Relaxed point defects in CuAlSeS (I212121)

Each is one defect in a periodic cell, named by the atoms that it adds and removes. Nearby atoms may have rearranged, and its site needn't be the most stable one. Unless it was free, the lattice is the bulk crystal's, which may come from another functional.

As in place of one Se atom (Al32AsCu32S32Se31, charge -1), relaxed in r2SCAN:
128
Lattice="-10.8704 0 10.7642 10.8704 0 10.7642 0 10.8936 10.7642" pbc="T T T"
As 1.26 0.001 2.697
Cu 0.042 1.322 4.187
S 1.355 2.791 5.387
Cu -2.725 1.366 6.586
Cu 2.722 1.354 6.562
Al 0.01 4.084 6.667
Se -1.366 2.728 8.071
Se 4.064 2.72 8.071
Se 1.368 5.443 8.074
Al -5.446 1.347 9.48
Al 0.002 1.354 9.455
Al 5.44 1.361 9.461
Al 0.01 6.807 9.478
Cu -2.715 4.085 9.585
Cu 2.717 4.084 9.582
S 9.497 0.062 10.746
S -6.789 0.073 10.767
S -1.355 0.067 10.764
S 4.079 0.066 10.762
S -4.076 2.655 10.759
S 1.355 2.652 10.761
S 6.789 2.654 10.768
S -1.361 5.515 10.769
S 4.073 5.515 10.764
S 1.353 8.101 10.759
Cu -5.433 4.084 11.953
Cu 0.004 4.088 11.959
Cu 5.434 4.088 11.954
Cu 0.047 9.574 11.976
Al -8.213 1.302 12.121
Al -2.724 1.358 12.059
Al 2.719 1.361 12.056
Al 8.169 1.359 12.059
Al -2.717 6.809 12.078
Al 2.725 6.836 12.065
Se -6.771 2.727 13.437
Se -1.344 8.167 13.443
Se -1.35 2.721 13.455
Se 4.086 2.721 13.456
Se 9.518 2.721 13.464
Se -4.095 5.439 13.456
Se 1.348 5.455 13.451
Se 6.777 5.451 13.453
Se 4.1 8.154 13.472
Al -8.144 4.05 14.841
Al 2.715 4.096 14.845
Al 8.151 4.08 14.835
Al -2.697 9.529 14.848
Al 2.662 9.583 14.787
Al -2.723 4.084 14.852
Cu -5.454 1.365 14.963
Cu -0.001 1.363 14.967
Cu 5.436 1.357 14.966
Cu -5.439 6.802 14.969
Cu 0.001 6.824 14.97
Cu 5.434 6.806 14.972
S -4.074 2.784 16.147
S 1.363 2.794 16.145
S 6.796 2.79 16.146
S -6.802 5.373 16.146
S -1.36 5.379 16.142
S 9.505 5.376 16.143
S -4.074 8.234 16.14
S 6.799 8.234 16.15
S 4.079 10.815 16.144
S 4.076 5.377 16.153
S 1.38 8.222 16.159
S -1.378 10.829 16.167
Cu -2.715 1.36 17.341
Cu 2.715 1.36 17.344
Cu -8.151 6.806 17.342
Cu -2.715 6.809 17.34
Cu 8.157 6.807 17.341
Al -5.439 4.08 17.436
Al -0.006 4.084 17.444
Al 5.434 4.078 17.442
Cu 2.725 6.804 17.351
Al -5.429 9.526 17.444
Al 0.008 9.518 17.411
Al 5.425 9.54 17.427
Se -1.367 2.718 18.838
Se 4.068 2.721 18.838
Se -4.067 5.439 18.835
Se 1.367 5.442 18.836
Se 6.806 5.442 18.837
Se -6.804 8.169 18.837
Se -1.366 8.172 18.836
Se 4.071 8.17 18.84
Se 9.502 8.165 18.841
Se -4.068 10.889 18.842
Se 1.368 10.884 18.829
Se 6.803 10.887 18.832
Al -5.436 6.803 20.232
Al -0.005 6.801 20.227
Al 5.437 6.81 20.233
Al 0.008 1.369 20.26
Cu -2.718 4.08 20.347
Cu 2.72 4.089 20.342
Cu -2.717 9.529 20.347
Cu 2.712 9.53 20.345
Cu 8.142 9.527 20.341
Cu -8.148 9.535 20.359
S 1.373 2.668 21.517
S -1.356 5.507 21.531
S 4.081 5.512 21.523
S -4.078 8.1 21.526
S 1.358 8.093 21.529
S 6.793 8.099 21.533
Cu 0.001 4.065 22.72
Cu -5.451 9.522 22.721
Cu 0.002 9.528 22.72
Cu 5.439 9.534 22.725
Al -2.721 6.802 22.818
Al 2.713 6.791 22.826
Se 1.346 5.434 24.223
Se -1.35 8.163 24.217
Se 4.085 8.163 24.217
Se -4.094 10.891 24.217
Se 1.35 10.892 24.219
Se 6.79 10.893 24.221
Al -2.723 9.53 25.609
Al 2.719 9.525 25.615
Cu 0.001 6.803 25.729
S 1.358 8.236 26.914
S -1.361 10.822 26.909
S 4.073 10.822 26.914
Al -0.001 9.533 28.216
Se 1.367 10.892 29.609

As in place of one Se atom (Al32AsCu32S32Se31, atomic moments summing to 0.7 μB), relaxed in r2SCAN:
128
Lattice="-10.8704 0 10.7642 10.8704 0 10.7642 0 10.8936 10.7642" pbc="T T T"
Cu -0.04 1.323 4.174
S 1.36 2.761 5.357
Cu -2.705 1.355 6.574
Cu 2.726 1.359 6.576
Al 0.011 4.077 6.67
Se 6.816 0.002 8.077
Se -1.359 2.721 8.07
Se 4.063 2.728 8.073
Se 1.376 5.444 8.072
Al -5.436 1.357 9.473
Al 0.008 1.353 9.469
Al 5.433 1.362 9.461
Al 0.005 6.812 9.469
Cu -2.712 4.084 9.579
Cu 2.72 4.089 9.589
S 9.498 0.083 10.737
S -6.788 0.073 10.765
S -1.354 0.065 10.767
S 4.081 0.065 10.763
S -4.07 2.657 10.76
S 1.36 2.656 10.764
S 6.783 2.665 10.761
S -1.351 5.51 10.762
S 4.07 5.529 10.769
S 1.349 8.129 10.779
Cu -5.429 4.084 11.949
Al 8.141 1.359 12.044
Cu 0.009 4.089 11.962
Cu 5.427 4.093 11.955
Cu -0.005 9.577 11.985
Al -8.185 1.341 12.087
Al -2.714 1.363 12.061
Al 2.721 1.36 12.059
Al -2.723 6.79 12.062
Al 2.724 6.833 12.078
Se -6.766 2.723 13.441
Se 9.519 2.731 13.429
Se 6.783 5.448 13.448
Se -4.086 0.003 13.455
Se 1.35 0.001 13.454
Se -1.343 2.724 13.456
Se 4.089 2.722 13.456
Se -4.093 5.437 13.457
Se 1.351 5.457 13.455
Se -1.356 8.15 13.453
Se 4.085 8.187 13.476
As 1.277 10.882 13.453
Al -8.135 4.069 14.828
Al 2.721 4.092 14.847
Al 8.155 4.09 14.847
Al -2.729 9.508 14.838
Al -2.715 4.085 14.852
Al 2.686 9.578 14.862
Cu -5.438 1.367 14.966
Cu 0.004 1.366 14.967
Cu 5.436 1.361 14.964
Cu -5.442 6.8 14.965
Cu 0.009 6.818 14.975
Cu 5.435 6.814 14.954
S -4.071 2.79 16.148
S 1.367 2.796 16.145
S 6.806 2.785 16.141
S -6.803 5.372 16.147
S -1.359 5.385 16.144
S 4.086 5.379 16.146
S 9.519 5.376 16.144
S -4.08 8.226 16.148
S 6.804 8.236 16.144
S 1.382 8.213 16.174
S -1.372 10.791 16.16
S 4.097 10.828 16.165
Cu -2.712 1.365 17.34
Cu 2.72 1.363 17.34
Cu -8.148 6.811 17.339
Cu -2.715 6.806 17.343
Cu 8.161 6.807 17.336
Al -5.433 4.084 17.439
Al 0.003 4.091 17.438
Al 5.443 4.08 17.441
Cu 2.742 6.797 17.357
Al -5.436 9.53 17.439
Al 5.445 9.534 17.445
Al 0.018 9.496 17.451
Se 1.373 0.002 18.84
Se -1.367 2.73 18.83
Se 4.073 2.721 18.832
Se -4.067 5.445 18.84
Se 1.373 5.444 18.837
Se 6.814 5.443 18.833
Se -6.806 8.173 18.838
Se -1.372 8.163 18.847
Se 4.077 8.172 18.841
Se 9.508 8.169 18.832
Se -4.058 10.889 18.832
Se 1.373 10.886 18.835
Al 0.016 1.387 20.232
Al -5.435 6.812 20.234
Al 0.004 6.799 20.233
Al 5.443 6.807 20.23
Cu -2.716 4.084 20.345
Cu 2.733 4.094 20.334
Cu 2.72 9.529 20.348
Cu 8.153 9.526 20.34
Cu -8.146 9.537 20.35
Cu -2.717 9.532 20.351
S 1.377 2.677 21.508
S -1.357 5.51 21.531
S 4.087 5.513 21.522
S -4.08 8.109 21.532
S 1.361 8.099 21.528
S 6.8 8.099 21.53
Cu 0.017 4.086 22.707
Cu -5.442 9.533 22.725
Cu 0.006 9.53 22.722
Cu 5.438 9.528 22.719
Al -2.713 6.815 22.818
Al 2.723 6.801 22.819
Se 1.353 5.444 24.218
Se -1.343 8.167 24.22
Se 4.09 8.164 24.217
Se 6.784 10.892 24.217
Al -2.713 9.537 25.61
Al 2.721 9.529 25.609
Cu 0.007 6.808 25.728
S 1.364 8.239 26.911
S -1.357 10.831 26.91
S 4.076 10.826 26.909
Al 0.006 9.54 28.205
